Relaxed crystal structures

LiLa2Rh4As3 (P-4m2), relaxed in r2SCAN:
{"group": "P-4m2", "cell": {"a": 4.161, "c": 10.443}, "sites": [["Li", "1a", 0, 0, 0], ["La", "2g", 0, 0.5, 0.2424], ["Rh", "1c", 0.5, 0.5, 0.5], ["Rh", "1d", 0, 0, 0.5], ["Rh", "2g", 0, 0.5, 0.8652], ["As", "1b", 0.5, 0.5, 0], ["As", "2g", 0, 0.5, 0.6339]]}

Li6LaAs3 (P31m), relaxed in r2SCAN:
{"group": "P31m", "cell": {"a": 7.65, "c": 7.126}, "sites": [["La", "2b", "1/3", "2/3", 0], ["As", "3c", 0.3443, 0, 0.2619], ["As", "3c", 0.6615, 0, 0.7486], ["Li", "3c", 0.337, 0, 0.6438], ["Li", "3c", 0.6855, 0, 0.3962], ["Li", "3c", 0.7961, 0, 0.0714], ["Li", "2b", "1/3", "2/3", 0.493], ["Li", "1a", 0, 0, 0.6795]]}

Li6LaAs3 (R-3m), relaxed in r2SCAN:
{"group": "R-3m", "cell": {"a": 4.34, "c": 31.854}, "sites": [["La", "3a", 0, 0, 0], ["As", "3b", 0, 0, 0.5], ["As", "6c", 0, 0, 0.2754], ["Li", "6c", 0, 0, 0.1091], ["Li", "6c", 0, 0, 0.4155], ["Li", "6c", 0, 0, 0.1925]]}

Li3La3As4 (I-43d), relaxed in r2SCAN:
{"group": "I-43d", "cell": {"a": 9.546}, "sites": [["La", "12a", 0.375, 0, 0.25], ["Li", "12b", 0.875, 0, 0.25], ["As", "16c", 0.0649, 0.0649, 0.0649]]}

Li3LaAs2 (Pbcn), relaxed in r2SCAN:
{"group": "Pbcn", "cell": {"a": 7.069, "b": 9.202, "c": 7.43}, "sites": [["La", "4c", 0, 0.1038, 0.25], ["Li", "4c", 0, 0.7213, 0.25], ["As", "8d", 0.2394, 0.3648, 0.4249], ["Li", "8d", 0.8671, 0.4024, 0.4136]]}

Li6LaAs3 (P1), relaxed in r2SCAN:
{"group": "P1", "cell": {"a": 7.605, "b": 7.479, "c": 8.586, "alpha": 64.46, "beta": 88.77, "gamma": 120.69}, "sites": [["La", "1a", 0.3333, 0.6667, 0], ["La", "1a", 0.6862, 0.3599, 0.0243], ["As", "1a", 0.3122, 0.8222, 0.2908], ["As", "1a", 0.9441, 0.1564, 0.287], ["As", "1a", 0.6225, 0.5048, 0.2898], ["As", "1a", 0.7703, 0.1752, 0.7663], ["As", "1a", 0.1147, 0.8423, 0.7453], ["As", "1a", 0.4477, 0.501, 0.775], ["Li", "1a", 0.5789, 0.736, 0.4328], ["Li", "1a", 0.9149, 0.4263, 0.3936], ["Li", "1a", 0.2496, 0.0861, 0.3861], ["Li", "1a", 0.476, 0.2401, 0.6615], ["Li", "1a", 0.1548, 0.5687, 0.6554], ["Li", "1a", 0.8148, 0.9222, 0.6553], ["Li", "1a", 0.8461, 0.6311, 0.5787], ["Li", "1a", 0.2334, 0.3817, 0.4429], ["Li", "1a", 0.5317, 0.0122, 0.5123], ["Li", "1a", 1.0362, 0.9, 0.1943], ["Li", "1a", 0.0836, 0.1203, 0.8269], ["Li", "1a", 0.7284, 0.9434, 0.1098]]}

Li12La3As7 (P1), relaxed in r2SCAN:
{"group": "P1", "cell": {"a": 11.562, "b": 11.451, "c": 8.367, "alpha": 61, "beta": 95.49, "gamma": 120.09}, "sites": [["La", "1a", 0.145, 0.435, 0.986], ["La", "1a", 0.8643, 0.5901, 0.0064], ["La", "1a", 0.2878, 0.8698, -0.0022], ["La", "1a", 0.4264, 0.2917, -0.0021], ["La", "1a", 0.716, 0.165, 0.9943], ["La", "1a", 0.567, 0.719, 0.9952], ["As", "1a", 0.2221, 0.9411, 0.2771], ["As", "1a", 0.346, 0.3746, 0.2538], ["As", "1a", 0.5035, 0.8106, 0.2529], ["As", "1a", 0.6373, 0.2371, 0.2605], ["As", "1a", 0.7799, 0.6673, 0.2647], ["As", "1a", 0.9207, 0.0845, 0.2595], ["As", "1a", 0.0668, 0.5206, 0.2536], ["As", "1a", 0.8009, 0.0787, 0.7332], ["As", "1a", 0.6623, 0.6431, 0.75], ["As", "1a", 0.5168, 0.2202, 0.7353], ["As", "1a", 0.3754, 0.7872, 0.7408], ["As", "1a", 0.2408, 0.3729, 0.7211], ["As", "1a", 0.0917, 0.9329, 0.7354], ["As", "1a", 0.9452, 0.5039, 0.7404], ["Li", "1a", 0.7101, 0.7938, 0.3968], ["Li", "1a", 0.8603, 0.2413, 0.3554], ["Li", "1a", 1.0036, 0.6601, 0.3724], ["Li", "1a", 0.1455, 0.087, 0.3644], ["Li", "1a", 0.2918, 0.5314, 0.3512], ["Li", "1a", 0.4401, 0.9526, 0.3628], ["Li", "1a", 0.5723, 0.3829, 0.3575], ["Li", "1a", 0.2942, 0.2143, 0.6293], ["Li", "1a", 0.1537, 0.7826, 0.6428], ["Li", "1a", 0.0106, 0.3598, 0.6294], ["Li", "1a", 0.8684, 0.9315, 0.6414], ["Li", "1a", 0.7206, 0.5002, 0.6375], ["Li", "1a", 0.5771, 0.0693, 0.6402], ["Li", "1a", 0.4434, 0.6473, 0.6327], ["Li", "1a", 0.9273, 0.7806, 0.5417], ["Li", "1a", 0.0892, 0.2514, 0.4389], ["Li", "1a", 0.2262, 0.6602, 0.4969], ["Li", "1a", 0.3612, 0.0776, 0.4954], ["Li", "1a", 0.4985, 0.507, 0.4986], ["Li", "1a", 0.6568, 0.95, 0.4991], ["Li", "1a", 0.7859, 0.3619, 0.5053], ["Li", "1a", 0.0183, 0.9355, 0.1714], ["Li", "1a", 0.0409, 0.1021, 0.8023], ["Li", "1a", 0.8157, 0.9453, 0.0728]]}

Li6LaAs3 (P2/c), relaxed in r2SCAN:
{"group": "P2/c", "cell": {"a": 7.305, "b": 13.183, "c": 7.526, "beta": 89.44}, "sites": [["La", "2e", 0, 0.2704, 0.25], ["La", "2e", 0, 0.5928, 0.25], ["As", "4g", 0.2457, 0.9173, 0.605], ["As", "4g", 0.2656, 0.2521, 0.5714], ["As", "4g", 0.2611, 0.5805, 0.5787], ["Li", "4g", 0.4156, 0.9183, 0.9259], ["Li", "4g", 0.3675, 0.2495, 0.9166], ["Li", "4g", 0.3633, 0.5815, 0.9135], ["Li", "4g", 0.0929, 0.9269, 0.9344], ["Li", "4g", 0.2359, 0.9084, 0.2654], ["Li", "2f", 0.5, 0.2543, 0.25], ["Li", "2f", 0.5, 0.585, 0.25]]}

Li6LaAs3 (Pnma), relaxed in r2SCAN:
{"group": "Pnma", "cell": {"a": 22.187, "b": 4.351, "c": 7.558}, "sites": [["La", "4c", 0.9941, 0.25, 0.2495], ["As", "4c", 0.0812, 0.25, 0.5716], ["As", "4c", 0.2506, 0.25, 0.9194], ["As", "4c", 0.4169, 0.25, 0.5927], ["Li", "4c", 0.1242, 0.25, 0.8949], ["Li", "4c", 0.38, 0.25, 0.9358], ["Li", "4c", 0.1943, 0.25, 0.572], ["Li", "4c", 0.3035, 0.25, 0.5936], ["Li", "4c", 0.1379, 0.25, 0.2427], ["Li", "4c", 0.2719, 0.25, 0.2531]]}

Li6LaAs3 (R3m), relaxed in r2SCANh:
{"group": "R3m", "cell": {"a": 4.374, "c": 33.992}, "sites": [["La", "3a", 0, 0, 0], ["As", "3a", 0, 0, 0.3958], ["As", "3a", 0, 0, 0.1765], ["As", "3a", 0, 0, 0.6211], ["Li", "3a", 0, 0, 0.7368], ["Li", "3a", 0, 0, 0.1006], ["Li", "3a", 0, 0, 0.4733], ["Li", "3a", 0, 0, 0.8459], ["Li", "3a", 0, 0, 0.5471], ["Li", "3a", 0, 0, 0.2578]]}

Li6LaAs3 (R3m), relaxed in r2SCAN:
{"group": "R3m", "cell": {"a": 4.381, "c": 34.03}, "sites": [["La", "3a", 0, 0, 0], ["As", "3a", 0, 0, 0.3959], ["As", "3a", 0, 0, 0.1766], ["As", "3a", 0, 0, 0.6212], ["Li", "3a", 0, 0, 0.7367], ["Li", "3a", 0, 0, 0.1008], ["Li", "3a", 0, 0, 0.4732], ["Li", "3a", 0, 0, 0.8458], ["Li", "3a", 0, 0, 0.5471], ["Li", "3a", 0, 0, 0.2578]]}

Li3LaAs2 (P63mc), relaxed in r2SCANh:
{"group": "P6_3mc", "cell": {"a": 4.383, "c": 14.814}, "sites": [["La", "2b", "1/3", "2/3", 0], ["As", "2a", 0, 0, 0.1416], ["As", "2b", "1/3", "2/3", 0.3935], ["Li", "2b", "1/3", "2/3", 0.2247], ["Li", "2b", "1/3", "2/3", 0.6674], ["Li", "2a", 0, 0, 0.3285]]}

Li9La2As5 (P63mc), relaxed in r2SCAN:
{"group": "P6_3mc", "cell": {"a": 4.383, "c": 37.511}, "sites": [["La", "2b", "1/3", "2/3", 0], ["La", "2a", 0, 0, 0.3021], ["As", "2b", "1/3", "2/3", 0.5562], ["As", "2b", "1/3", "2/3", 0.1595], ["As", "2b", "1/3", "2/3", 0.7606], ["As", "2b", "1/3", "2/3", 0.3589], ["As", "2a", 0, 0, 0.4584], ["Li", "2a", 0, 0, 0.0639], ["Li", "2b", "1/3", "2/3", 0.0909], ["Li", "2b", "1/3", "2/3", 0.6266], ["Li", "2a", 0, 0, 0.1622], ["Li", "2b", "1/3", "2/3", 0.6937], ["Li", "2b", "1/3", "2/3", 0.2337], ["Li", "2b", "1/3", "2/3", 0.8679], ["Li", "2a", 0, 0, 0.3912], ["Li", "2b", "1/3", "2/3", 0.4322]]}

Li6LaAs3 (R-3m), relaxed in r2SCAN:
{"group": "R-3m", "cell": {"a": 4.34, "c": 63.663}, "sites": [["La", "6c", 0, 0, 0.0556], ["As", "6c", 0, 0, 0.6932], ["As", "6c", 0, 0, 0.4179], ["As", "6c", 0, 0, 0.8056], ["Li", "3a", 0, 0, 0], ["Li", "3b", 0, 0, 0.5], ["Li", "6c", 0, 0, 0.3487], ["Li", "6c", 0, 0, 0.7632], ["Li", "6c", 0, 0, 0.1105], ["Li", "6c", 0, 0, 0.4591], ["Li", "6c", 0, 0, 0.1527]]}

Li6LaAs3 (P63mc), relaxed in r2SCAN:
{"group": "P6_3mc", "cell": {"a": 4.368, "c": 44.814}, "sites": [["La", "2b", "1/3", "2/3", 0], ["La", "2b", "1/3", "2/3", 0.1597], ["As", "2a", 0, 0, 0.0462], ["As", "2b", "1/3", "2/3", 0.6229], ["As", "2a", 0, 0, 0.2063], ["As", "2b", "1/3", "2/3", 0.2926], ["As", "2a", 0, 0, 0.3799], ["As", "2b", "1/3", "2/3", 0.4646], ["Li", "2b", "1/3", "2/3", 0.5577], ["Li", "2b", "1/3", "2/3", 0.0759], ["Li", "2a", 0, 0, 0.1037], ["Li", "2b", "1/3", "2/3", 0.7134], ["Li", "2b", "1/3", "2/3", 0.2356], ["Li", "2a", 0, 0, 0.2661], ["Li", "2b", "1/3", "2/3", 0.7952], ["Li", "2a", 0, 0, 0.3234], ["Li", "2b", "1/3", "2/3", 0.3525], ["Li", "2b", "1/3", "2/3", 0.8825], ["Li", "2b", "1/3", "2/3", 0.4088], ["Li", "2a", 0, 0, 0.4427]]}
